Relaxed point defects in AcNbO4 (Cmc21)

Each is one defect in a periodic cell, named by the atoms that it adds and removes. Nearby atoms may have rearranged, and its site needn't be the most stable one. Unless it was free, the lattice is the bulk crystal's, which may come from another functional.

One O vacancy (Ac12Nb12O47), relaxed in r2SCAN:
71
Lattice="-6.011 -7.2936 5.8409 0 14.5872 0 -12.022 0 0" pbc="T T T"
Ac -8.071 2.404 0.022
Ac -3.951 2.404 0.022
Nb -8.044 6.094 0.246
Nb -3.978 6.094 0.246
O -6.011 6.151 0.262
Nb -12.022 6.268 0.259
Nb -6.011 13.281 0.264
Nb -10.04 13.352 0.305
Nb -1.982 13.352 0.305
O -8.034 13.309 0.379
O -3.988 13.309 0.379
O -10.026 6.232 0.476
O -1.996 6.232 0.476
O -12.022 13.621 0.522
O -8.066 4.418 1.417
O -3.956 4.418 1.417
O -12.022 9.089 1.441
O -6.011 2.466 1.491
O -6.011 11.639 1.485
O -10.154 11.7 1.483
O -1.868 11.7 1.483
O -10.22 2.55 1.637
O -1.802 2.55 1.637
O -8.081 9.651 1.634
O -3.941 9.651 1.634
O -6.011 -0.487 2.249
O -7.908 6.795 2.236
O -4.114 6.795 2.236
O -14.11 -0.415 2.258
O -9.934 -0.415 2.258
O -12.022 6.326 2.263
Ac -6.011 4.925 2.826
Ac -8.04 -2.395 2.898
Ac -3.982 -2.395 2.898
Nb -6.011 1.314 3.01
Ac -12.022 -2.019 3.064
Nb -14.023 1.35 3.128
Nb -10.022 1.35 3.128
O -8.028 1.377 3.062
O -3.994 1.377 3.062
Ac -14.14 5.078 3.052
Ac -9.904 5.078 3.052
Nb -8.039 8.525 3.14
Nb -3.983 8.525 3.14
Nb -12.022 8.461 3.204
O -12.022 1.114 3.299
O -14.014 8.236 3.287
O -10.03 8.236 3.287
O -6.011 8.484 3.285
O -12.022 -4.46 4.1
O -16.009 -4.429 4.287
O -8.036 -4.429 4.287
O -14.022 2.937 4.34
O -10.022 2.937 4.34
O -6.011 2.869 4.267
O -14.068 -2.382 4.61
O -9.976 -2.382 4.61
O -12.022 4.843 4.626
O -16.124 4.923 4.632
O -7.921 4.923 4.632
O -6.011 0.4 4.904
O -6.011 -2.534 5.03
O -14.102 0.477 5.083
O -9.942 0.477 5.083
O -12.022 7.697 5.174
O -16.002 7.755 5.163
O -8.042 7.755 5.163
Ac -6.011 -5.168 5.74
Ac -12.022 2.338 5.839
Ac -16.048 2.403 5.776
Ac -7.997 2.403 5.776
